Relaxed structures from a DFT study of SiMe4 adsorbed on amorphous SiO2 with 4.1 Si-CH3 per nm²

They can include metastable forms and reference structures, such as a clean host or a free molecule. Learned potentials proposed many of the starting structures, and made any amorphous part.

A slab (C10H36O54Si30), relaxed in r2SCAN+rVV10 with the first 34 atoms held:
130
Lattice="12.0481 0 0 -0.1842 12.0409 0 0 0 32" pbc="T T F"
H 6.495 8.504 5
H 1.397 2.37 5.221
H 5.891 4.253 5.189
H 11.44 11.547 5.236
O 0.269 11.591 5.618
O 0.771 2.226 5.933
O 8.161 3.645 6.092
H 10.633 4.226 6.212
Si 6.606 3.958 6.436
Si 6.571 8.685 6.449
Si 0.771 0.764 6.654
O 7.192 10.182 6.744
H 2.94 4.14 6.884
Si 9.444 3.98 7.027
O 5.941 2.668 7.147
O 7.549 7.546 7.092
O 5.076 8.57 7.086
O 2.237 0.405 7.21
O 6.488 5.182 7.481
O 9.145 0.083 7.704
O 11.695 0.874 7.784
O 9.067 5.368 7.81
O 3.884 10.753 7.875
O 9.703 2.679 7.951
Si 7.654 6.183 7.968
Si 7.948 10.878 8
Si 3.326 0.06 8.346
Si 10.2 1.178 8.301
Si 4.285 9.267 8.312
O 8.806 9.659 8.647
O 2.967 8.441 8.835
O 6.863 11.426 9.101
O 5.329 9.28 9.562
O 2.308 11.819 9.685
Si 2.996 4.307 8.335
O 2.992 5.901 8.48
O 4.47 1.164 8.659
Si 5.356 2.519 8.666
O 4.364 3.744 8.985
O 1.776 3.637 9.173
O 7.331 6.457 9.527
Si 2.852 7.031 9.596
O 6.514 2.63 9.812
O 10.335 1.084 9.901
Si 9.226 9.486 10.202
O 1.425 6.817 10.342
O 10.709 10.041 10.429
O 11.711 3.269 10.589
O 4.149 7.031 10.584
Si 1.282 3.341 10.69
O 9.045 7.976 10.717
Si 7.106 11.456 10.711
O 9.022 3.139 10.823
Si 10.444 2.328 10.936
Si 4.984 8.399 10.918
Si 7.573 2.411 11.022
Si 7.707 7.088 10.963
Si 2.027 0.322 11.13
O 7.92 0.844 11.057
O 8.209 10.36 11.092
O 1.98 1.956 11.208
O 0.339 11.86 11.352
O 6.427 7.96 11.514
O 1.655 4.596 11.687
Si 11.466 10.604 11.737
O 5.888 11.224 11.749
Si 1.172 6.158 11.809
O 3.977 9.25 11.855
O 8.066 5.986 12.066
O 0.353 9.36 12.176
O 2.794 11.662 12.244
O 10.743 1.758 12.407
O 11.72 6.211 12.438
O 7.053 2.728 12.534
O 1.954 7.201 12.805
Si 3.384 10.31 12.934
O 10.419 11.176 12.853
H 10.412 4.323 13.139
H 8.946 3.434 13.28
Si 1.167 8.554 13.321
Si 5.992 11.199 13.412
Si 10.315 0.632 13.492
Si 8.574 5.829 13.617
C 9.5 4.237 13.731
H 7.077 9.075 13.746
H 8.306 10.327 13.703
O 8.749 0.942 13.811
O 6.201 0.684 13.932
Si 7.358 1.805 13.883
O 2.269 9.586 13.867
H 3.625 2.634 14.047
Si 11.321 6.66 13.997
O 9.725 6.952 13.999
O 4.561 10.672 13.951
C 7.306 10.095 14.058
H 2.408 1.407 14.331
H 1.943 3.111 14.261
H 6.309 5.38 14.436
O 0.051 8.057 14.377
C 2.712 2.419 14.612
H 6.72 7.085 14.594
H 9.776 3.962 14.747
C 7.107 6.071 14.713
H 0.308 0.611 14.844
H 11.957 4.402 14.872
C 11.296 0.789 15.033
C -0.084 5.43 15.226
H 7.295 10.127 15.151
H 11.195 1.783 15.471
C 7.198 2.734 15.46
H 6.183 3.124 15.547
H 0.949 5.701 15.456
H 7.893 3.55 15.614
H 10.963 0.058 15.774
H 7.342 5.926 15.769
H 4.635 4.468 16.235
H 11.402 5.475 16.162
H 5.025 1.072 16.308
H 7.331 2.012 16.27
Si 3.023 2.548 16.454
H 3.028 5.017 16.682
C 3.765 4.227 16.849
H 3.627 0.196 16.902
C 4.159 1.15 16.966
H 0.706 3.168 17.144
H 0.961 1.427 17.306
C 1.431 2.404 17.436
H 4.073 4.286 17.896
H 4.513 1.266 17.993
H 1.633 2.534 18.502

A slab (C10H36O54Si30), relaxed in r2SCAN+rVV10 with the first 34 atoms held:
130
Lattice="12.0481 0 0 -0.1842 12.0409 0 0 0 32" pbc="T T F"
H 6.495 8.504 5
H 1.397 2.37 5.221
H 5.891 4.253 5.189
H 11.44 11.547 5.236
O 0.269 11.591 5.618
O 0.771 2.226 5.933
O 8.161 3.645 6.092
H 10.633 4.226 6.212
Si 6.606 3.958 6.436
Si 6.571 8.685 6.449
Si 0.771 0.764 6.654
O 7.192 10.182 6.744
H 2.94 4.14 6.884
Si 9.444 3.98 7.027
O 5.941 2.668 7.147
O 7.549 7.546 7.092
O 5.076 8.57 7.086
O 2.237 0.405 7.21
O 6.488 5.182 7.481
O 9.145 0.083 7.704
O 11.695 0.874 7.784
O 9.067 5.368 7.81
O 3.884 10.753 7.875
O 9.703 2.679 7.951
Si 7.654 6.183 7.968
Si 7.948 10.878 8
Si 3.326 0.06 8.346
Si 10.2 1.178 8.301
Si 4.285 9.267 8.312
O 8.806 9.659 8.647
O 2.967 8.441 8.835
O 6.863 11.426 9.101
O 5.329 9.28 9.562
O 2.308 11.819 9.685
Si 2.996 4.306 8.335
O 2.989 5.9 8.479
O 4.469 1.165 8.659
Si 5.355 2.519 8.665
O 4.366 3.745 8.985
O 1.779 3.63 9.172
O 7.333 6.455 9.528
Si 2.85 7.03 9.595
O 6.515 2.626 9.808
O 10.336 1.087 9.901
Si 9.225 9.487 10.204
O 1.424 6.816 10.34
O 10.705 10.048 10.439
O 11.711 3.273 10.585
O 4.149 7.029 10.582
Si 1.282 3.34 10.69
O 9.047 7.976 10.715
Si 7.106 11.457 10.711
O 9.018 3.143 10.82
Si 10.442 2.334 10.932
Si 4.985 8.396 10.916
Si 7.571 2.409 11.019
Si 7.71 7.088 10.963
Si 2.029 0.319 11.132
O 7.926 0.843 11.056
O 8.205 10.357 11.093
O 1.975 1.954 11.215
O 0.343 11.854 11.362
O 6.428 7.958 11.513
O 1.66 4.594 11.684
O 5.888 11.228 11.749
Si 1.175 6.156 11.808
Si 11.46 10.607 11.751
O 3.979 9.25 11.852
O 8.073 5.992 12.071
O 0.334 9.356 12.198
O 2.8 11.664 12.246
O 10.737 1.768 12.403
O 11.725 6.205 12.443
O 7.042 2.723 12.527
O 1.958 7.202 12.799
Si 3.386 10.307 12.931
O 10.415 11.191 12.865
H 10.403 4.317 13.157
H 8.93 3.44 13.285
Si 1.167 8.548 13.328
Si 5.998 11.193 13.41
Si 10.306 0.65 13.494
Si 8.577 5.838 13.624
C 9.487 4.237 13.743
H 7.098 9.073 13.715
H 8.315 10.338 13.71
O 8.742 0.96 13.82
O 6.204 0.674 13.941
Si 7.343 1.813 13.884
O 2.272 9.582 13.862
O 4.566 10.664 13.949
Si 11.334 6.642 14.007
O 9.74 6.947 14.009
C 7.314 10.089 14.05
O 0.069 8.035 14.393
H 3.87 1.589 14.481
H 2.178 2.086 14.5
H 6.307 5.419 14.458
H 6.737 7.122 14.585
C 7.114 6.106 14.718
H 0.315 0.719 14.81
H 9.755 3.957 14.76
H -0.026 4.38 14.821
C 11.3 0.841 15.024
C 3.117 2.13 15.059
H 3.414 3.183 15.095
H 7.292 10.1 15.143
C -0.073 5.393 15.218
C 7.149 2.763 15.444
H 11.153 1.832 15.458
H 6.115 3.106 15.52
H 0.94 5.691 15.499
H 7.806 3.614 15.577
H 11.023 0.097 15.773
H 7.352 5.978 15.776
H 11.38 5.374 16.134
H 3.111 11.079 16.221
H 1.39 11.44 16.214
H 7.316 2.067 16.27
C 2.328 11.645 16.732
Si 2.943 1.424 16.787
H 5.347 1.005 17.218
H 0.649 2.293 17.231
C 4.565 1.587 17.711
C 1.624 2.383 17.714
H 2.237 11.245 17.746
H 4.907 2.623 17.775
H 1.872 3.447 17.761
H 4.465 1.208 18.732
H 1.518 2.022 18.741

A slab (C10H36O54Si30), relaxed in r2SCAN+rVV10 with the first 34 atoms held:
130
Lattice="12.0481 0 0 -0.1842 12.0409 0 0 0 32" pbc="T T F"
H 6.495 8.504 5
H 1.397 2.37 5.221
H 5.891 4.253 5.189
H 11.44 11.547 5.236
O 0.269 11.591 5.618
O 0.771 2.226 5.933
O 8.161 3.645 6.092
H 10.633 4.226 6.212
Si 6.606 3.958 6.436
Si 6.571 8.685 6.449
Si 0.771 0.764 6.654
O 7.192 10.182 6.744
H 2.94 4.14 6.884
Si 9.444 3.98 7.027
O 5.941 2.668 7.147
O 7.549 7.546 7.092
O 5.076 8.57 7.086
O 2.237 0.405 7.21
O 6.488 5.182 7.481
O 9.145 0.083 7.704
O 11.695 0.874 7.784
O 9.067 5.368 7.81
O 3.884 10.753 7.875
O 9.703 2.679 7.951
Si 7.654 6.183 7.968
Si 7.948 10.878 8
Si 3.326 0.06 8.346
Si 10.2 1.178 8.301
Si 4.285 9.267 8.312
O 8.806 9.659 8.647
O 2.967 8.441 8.835
O 6.863 11.426 9.101
O 5.329 9.28 9.562
O 2.308 11.819 9.685
Si 2.996 4.307 8.335
O 2.992 5.901 8.48
O 4.47 1.165 8.659
Si 5.356 2.519 8.666
O 4.364 3.744 8.985
O 1.776 3.637 9.173
O 7.331 6.457 9.527
Si 2.851 7.032 9.596
O 6.514 2.63 9.812
O 10.335 1.084 9.901
Si 9.225 9.486 10.203
O 1.425 6.818 10.342
O 10.708 10.042 10.429
O 11.711 3.27 10.589
O 4.148 7.032 10.585
Si 1.282 3.341 10.691
O 9.045 7.976 10.717
Si 7.106 11.456 10.711
O 9.022 3.14 10.823
Si 10.444 2.329 10.935
Si 4.984 8.399 10.918
Si 7.573 2.411 11.022
Si 7.707 7.088 10.963
Si 2.027 0.322 11.13
O 7.922 0.843 11.057
O 8.208 10.359 11.092
O 1.979 1.956 11.209
O 0.34 11.86 11.352
O 6.427 7.96 11.514
O 1.655 4.597 11.687
Si 11.466 10.605 11.738
Si 1.172 6.159 11.81
O 5.888 11.226 11.75
O 3.977 9.251 11.855
O 8.067 5.986 12.066
O 0.353 9.36 12.176
O 2.794 11.664 12.245
O 10.742 1.76 12.406
O 11.719 6.212 12.439
O 7.054 2.726 12.534
O 1.954 7.201 12.806
Si 3.384 10.311 12.934
O 10.419 11.177 12.854
H 10.412 4.323 13.142
H 8.946 3.435 13.281
Si 1.167 8.555 13.322
Si 5.993 11.199 13.412
Si 10.316 0.634 13.492
Si 8.573 5.83 13.617
C 9.499 4.238 13.733
H 7.077 9.074 13.741
H 8.306 10.327 13.704
O 8.75 0.943 13.814
O 6.203 0.684 13.935
Si 7.359 1.805 13.884
O 2.269 9.586 13.867
Si 11.32 6.661 13.997
O 9.725 6.953 13.999
O 4.561 10.673 13.951
H 3.672 2.668 14.074
C 7.305 10.093 14.057
H 2.419 1.474 14.334
H 2.001 3.19 14.268
H 6.306 5.384 14.432
O 0.051 8.058 14.377
C 2.747 2.475 14.625
H 6.721 7.088 14.594
H 9.774 3.963 14.749
C 7.106 6.073 14.712
H 0.315 0.622 14.834
H 11.951 4.403 14.877
C 11.303 0.793 15.03
H 7.294 10.122 15.15
C 11.963 5.433 15.227
H 11.199 1.787 15.469
C 7.194 2.738 15.459
H 6.181 3.133 15.538
H 0.95 5.701 15.451
H 7.892 3.552 15.614
H 10.979 0.06 15.771
H 7.338 5.926 15.768
H 11.406 5.484 16.166
H 5.022 1.087 16.338
H 7.32 2.017 16.271
H 4.684 4.481 16.307
Si 3.035 2.586 16.472
H 3.073 5.055 16.705
H 3.607 0.225 16.909
C 3.792 4.253 16.893
C 4.149 1.171 16.986
H 0.714 3.221 17.129
H 0.954 1.478 17.291
C 1.429 2.451 17.43
H 4.068 4.304 17.949
H 4.493 1.274 18.018
H 1.615 2.577 18.5

A slab (C10H36O54Si30), relaxed in r2SCAN+rVV10 with the first 34 atoms held:
130
Lattice="12.0481 0 0 -0.1842 12.0409 0 0 0 32" pbc="T T F"
H 6.495 8.504 5
H 1.397 2.37 5.221
H 5.891 4.253 5.189
H 11.44 11.547 5.236
O 0.269 11.591 5.618
O 0.771 2.226 5.933
O 8.161 3.645 6.092
H 10.633 4.226 6.212
Si 6.606 3.958 6.436
Si 6.571 8.685 6.449
Si 0.771 0.764 6.654
O 7.192 10.182 6.744
H 2.94 4.14 6.884
Si 9.444 3.98 7.027
O 5.941 2.668 7.147
O 7.549 7.546 7.092
O 5.076 8.57 7.086
O 2.237 0.405 7.21
O 6.488 5.182 7.481
O 9.145 0.083 7.704
O 11.695 0.874 7.784
O 9.067 5.368 7.81
O 3.884 10.753 7.875
O 9.703 2.679 7.951
Si 7.654 6.183 7.968
Si 7.948 10.878 8
Si 3.326 0.06 8.346
Si 10.2 1.178 8.301
Si 4.285 9.267 8.312
O 8.806 9.659 8.647
O 2.967 8.441 8.835
O 6.863 11.426 9.101
O 5.329 9.28 9.562
O 2.308 11.819 9.685
Si 2.996 4.307 8.335
O 2.994 5.902 8.478
O 4.47 1.164 8.659
Si 5.356 2.519 8.666
O 4.364 3.743 8.985
O 1.776 3.639 9.174
O 7.329 6.458 9.526
Si 2.853 7.031 9.595
O 6.514 2.631 9.812
O 10.334 1.083 9.901
Si 9.225 9.486 10.203
O 1.427 6.815 10.341
O 10.708 10.041 10.43
O 11.711 3.267 10.589
O 4.15 7.03 10.583
Si 1.282 3.34 10.691
O 9.045 7.976 10.717
Si 7.105 11.457 10.712
O 9.023 3.139 10.825
Si 10.444 2.326 10.937
Si 4.986 8.398 10.918
Si 7.573 2.412 11.023
Si 7.707 7.088 10.962
Si 2.027 0.322 11.129
O 7.92 0.844 11.056
O 8.208 10.36 11.092
O 1.981 1.956 11.208
O 0.338 11.862 11.35
O 6.428 7.96 11.514
O 1.653 4.595 11.69
Si 11.468 10.604 11.737
Si 1.172 6.157 11.809
O 5.888 11.227 11.751
O 3.979 9.248 11.857
O 8.066 5.982 12.061
O 0.359 9.362 12.172
O 2.792 11.658 12.242
O 10.744 1.756 12.408
O 11.718 6.213 12.435
O 7.053 2.727 12.535
O 1.954 7.199 12.806
Si 3.384 10.308 12.934
O 10.422 11.175 12.855
H 10.414 4.323 13.133
H 8.951 3.43 13.281
Si 1.167 8.554 13.32
Si 5.991 11.201 13.413
Si 10.314 0.63 13.493
Si 8.574 5.826 13.612
C 9.504 4.236 13.728
H 8.303 10.323 13.702
O 8.746 0.937 13.805
H 7.07 9.075 13.75
O 6.2 0.686 13.936
Si 7.358 1.805 13.884
O 2.27 9.583 13.869
H 3.633 2.515 14.034
Si 11.317 6.661 13.992
O 9.722 6.953 13.994
O 4.559 10.674 13.951
C 7.303 10.094 14.06
H 1.947 2.991 14.229
H 2.425 1.295 14.379
H 6.309 5.371 14.423
O 0.048 8.058 14.372
C 2.722 2.321 14.61
H 6.715 7.077 14.586
H 9.784 3.965 14.743
C 7.105 6.064 14.706
H -0.062 4.407 14.848
H 0.301 0.615 14.855
C 11.288 0.789 15.039
C 11.959 5.43 15.221
H 7.296 10.13 15.152
H 11.181 1.783 15.477
C 7.209 2.732 15.463
H 0.93 5.721 15.481
H 6.195 3.123 15.56
H 7.906 3.548 15.611
H 10.953 0.057 15.777
H 7.334 5.918 15.763
H 4.614 4.468 16.123
H 11.373 5.443 16.143
H 5.041 1.063 16.341
H 7.35 2.008 16.27
Si 3.034 2.537 16.444
H 3.008 5.012 16.574
C 3.758 4.24 16.761
H 3.662 0.219 17.021
C 4.189 1.177 17.014
H 0.715 3.165 17.108
H 0.979 1.433 17.33
C 1.443 2.416 17.429
H 4.082 4.346 17.799
H 4.568 1.356 18.023
H 1.641 2.583 18.491
